Relaxed surfaces of GaBa4O (Cmcm)

Miller indices refer to the conventional cell with roughly a = 5.7 Å, b = 20.6 Å, c = 7.9 Å. A slab's termination, or an adsorbate's site, needn't be the most stable one. Unless it was free, the lattice is the bulk crystal's, which may come from another functional.

A (001) slab (16 Ba, 4 Ga and 4 O atoms, net moment 0.1 μB), relaxed in r2SCAN with the first 10 atoms held:
24
Lattice="5.4719 0 0 -2.736 10.1815 0 0 0 31.6386" pbc="T T F"
Ba 0 4.69 13.829
Ga 2.736 6.71 13.829
Ba 2.736 9.993 13.829
O 0 10.095 13.829
Ba 0 8.241 15.778
Ba 2.736 1.94 15.86
O 2.736 0.086 17.809
Ba 0 0.188 17.809
Ga 0 3.471 17.809
Ba 2.736 5.492 17.809
Ba 2.736 2.331 8.197
Ba 0 0.128 9.497
O 2.736 0.466 9.863
Ga 0 3.513 10.242
Ba 2.736 5.649 10.538
Ba 0 8.427 11.751
Ba 2.736 1.975 11.902
Ba 0 8.206 19.737
Ba 2.736 1.755 19.887
Ba 0 4.532 21.1
Ga 2.736 6.669 21.396
O 0 9.715 21.775
Ba 2.736 10.054 22.142
Ba 0 7.85 23.442

A (011) slab (24 Ba, 6 Ga and 6 O atoms, net moment 1.9 μB), relaxed in r2SCAN with the first 14 atoms held:
36
Lattice="5.4719 0 0 0 21.8637 0 0 0 28.2574" pbc="T T F"
Ba 2.736 4.39 12.129
Ba 2.736 14.575 12.421
Ga 0 2.509 12.865
Ba 2.736 18.592 12.943
Ba 0 7.69 13.02
O 2.736 21.219 14.097
Ba 0 21.315 14.06
Ba 2.736 10.032 14.197
O 0 10.127 14.16
Ba 2.736 1.792 15.237
Ba 0 12.754 15.314
Ga 2.736 6.974 15.393
Ba 0 16.771 15.836
Ba 0 5.092 16.128
Ba 0 10.87 7.811
Ba 0 14.624 9.185
Ba 2.736 17.62 9.245
Ga 2.736 12.462 9.544
Ba 2.736 8.84 9.742
O 0 9.427 9.741
Ba 0 19.84 10.141
O 2.736 19.781 10.539
Ba 0 11.175 11.53
Ba 2.736 0.379 11.591
Ga 0 16.838 11.689
Ga 2.736 14.509 16.568
Ba 0 9.103 16.666
Ba 2.736 20.172 16.728
O 0 11.565 17.718
Ba 2.736 11.507 18.117
O 2.736 0.056 18.516
Ba 0 0.643 18.516
Ga 0 18.884 18.714
Ba 0 13.726 19.012
Ba 2.736 16.723 19.073
Ba 2.736 20.476 20.446
